Relaxed crystal structures

Li3Pd2Tl4 (P-3m1), relaxed in r2SCAN:
{"group": "P-3m1", "cell": {"a": 4.708, "c": 8.919}, "sites": [["Li", "1a", 0, 0, 0], ["Li", "2d", "1/3", "2/3", 0.4507], ["Pd", "2d", "1/3", "2/3", 0.7739], ["Tl", "2c", 0, 0, 0.3307], ["Tl", "2d", "1/3", "2/3", 0.1141]]}

Li3Cu2Zn4 (P-3m1), relaxed in r2SCAN:
{"group": "P-3m1", "cell": {"a": 4.173, "c": 7.759}, "sites": [["Li", "1a", 0, 0, 0], ["Li", "2d", "1/3", "2/3", 0.4503], ["Cu", "2d", "1/3", "2/3", 0.7897], ["Zn", "2c", 0, 0, 0.3278], ["Zn", "2d", "1/3", "2/3", 0.1203]]}

Li3Ag2Zn4 (P-3m1), relaxed in r2SCAN:
{"group": "P-3m1", "cell": {"a": 4.372, "c": 8.011}, "sites": [["Li", "1a", 0, 0, 0], ["Li", "2d", "1/3", "2/3", 0.4431], ["Ag", "2d", "1/3", "2/3", 0.7826], ["Zn", "2c", 0, 0, 0.3374], ["Zn", "2d", "1/3", "2/3", 0.1177]]}

Li3Ag2F4 (P-3m1), relaxed in r2SCAN:
{"group": "P-3m1", "cell": {"a": 2.894, "c": 12.713}, "sites": [["Li", "1a", 0, 0, 0], ["Li", "2d", "1/3", "2/3", 0.8203], ["Ag", "2d", "1/3", "2/3", 0.4105], ["F", "2c", 0, 0, 0.2668], ["F", "2d", "1/3", "2/3", 0.0897]]}

Li3Ag2F4 (R-3m), relaxed in r2SCAN:
{"group": "R-3m", "cell": {"a": 2.892, "c": 38.176}, "sites": [["Li", "3a", 0, 0, 0], ["Li", "6c", 0, 0, 0.3932], ["Ag", "6c", 0, 0, 0.1965], ["F", "6c", 0, 0, 0.0889], ["F", "6c", 0, 0, 0.3034]]}

Li3Ag2F4 (P-3m1), relaxed in r2SCAN:
{"group": "P-3m1", "cell": {"a": 2.894, "c": 25.416}, "sites": [["F", "1a", 0, 0, 0], ["Ag", "2d", "1/3", "2/3", 0.0707], ["Ag", "2d", "1/3", "2/3", 0.8399], ["F", "2c", 0, 0, 0.232], ["Li", "2d", "1/3", "2/3", 0.2755], ["F", "2d", "1/3", "2/3", 0.6794], ["Li", "2c", 0, 0, 0.3654], ["F", "2d", "1/3", "2/3", 0.4103], ["Li", "2d", "1/3", "2/3", 0.5449], ["F", "1b", 0, 0, 0.5]]}

Li3Ag2F4 (P3m1), relaxed in r2SCAN:
{"group": "P3m1", "cell": {"a": 3.019, "c": 13.327}, "sites": [["F", "1a", 0, 0, 0], ["Li", "1a", 0, 0, 0.1364], ["F", "1b", "1/3", "2/3", 0.1878], ["Li", "1b", "1/3", "2/3", 0.3237], ["F", "1a", 0, 0, 0.375], ["Li", "1a", 0, 0, 0.5108], ["F", "1b", "1/3", "2/3", 0.5625], ["Ag", "1c", "2/3", "1/3", 0.7203], ["Ag", "1b", "1/3", "2/3", 0.8846]]}
